Relaxed structures: Fm-3m Ir(100) on I41/amd TiO2(112)

4 cells of Ir(100) on 1 of TiO2(112), with [01-1] along [1-10]; the film is strained by +0.7% and −1.2% in the plane and +0.3% along its normal. The learned potential PET-MAD placed the film on the substrate, for up to three pairs of terminations. DFT then relaxed up to 6 Å on each side of the interface, with the rest of the substrate held and the rest of the film rigid, and the same atoms of each slab alone.

The strained slab of Fm-3m Ir(100) alone (Ir28), relaxed in r2SCAN+rVV10:
28
Lattice="5.3533 0 0 0 5.4594 0 0 0 25.6" pbc="T T F"
Ir 2.004 1.71 7.127
Ir 4.68 1.71 7.127
Ir 2.004 4.44 7.127
Ir 4.681 4.44 7.127
Ir 0.666 0.345 8.943
Ir 3.342 0.345 8.943
Ir 0.666 3.075 8.943
Ir 3.342 3.075 8.943
Ir 2.004 1.71 10.882
Ir 4.68 1.71 10.882
Ir 2.004 4.44 10.882
Ir 4.68 4.44 10.882
Ir 0.665 0.346 12.8
Ir 3.341 0.346 12.8
Ir 0.665 3.076 12.8
Ir 3.341 3.076 12.8
Ir 2.004 1.71 14.734
Ir 4.681 1.71 14.734
Ir 2.004 4.439 14.734
Ir 4.681 4.439 14.734
Ir 0.668 0.343 16.664
Ir 3.344 0.343 16.664
Ir 0.668 3.072 16.664
Ir 3.344 3.072 16.664
Ir 2.009 1.705 18.494
Ir 4.685 1.705 18.494
Ir 2.009 4.435 18.494
Ir 4.685 4.435 18.494
